Relaxed structures from a DFT study of a free-standing 0.89 nm thick (110) film of Mo (Im-3m); 4 atomic layers

They can include metastable forms, forms that only their symmetry keeps from distorting, and reference structures, such as a clean host or a free molecule. Many lattices were held, and may come from another functional.

A film (4 Mo atoms), relaxed in PBEsol:
4
Lattice="2.7315 0 0 -0.9105 2.5753 0 0 0 21.7" pbc="T T F"
Mo 0.91 1.288 7.646
Mo 0 0 9.741
Mo 0.91 1.288 11.959
Mo 0 0 14.054

A film (4 Mo atoms), relaxed in r2SCAN:
4
Lattice="2.7315 0 0 -0.9105 2.5753 0 0 0 21.7" pbc="T T F"
Mo 0.91 1.288 7.585
Mo 0 0 9.726
Mo 0.91 1.288 11.974
Mo 0 0 14.115
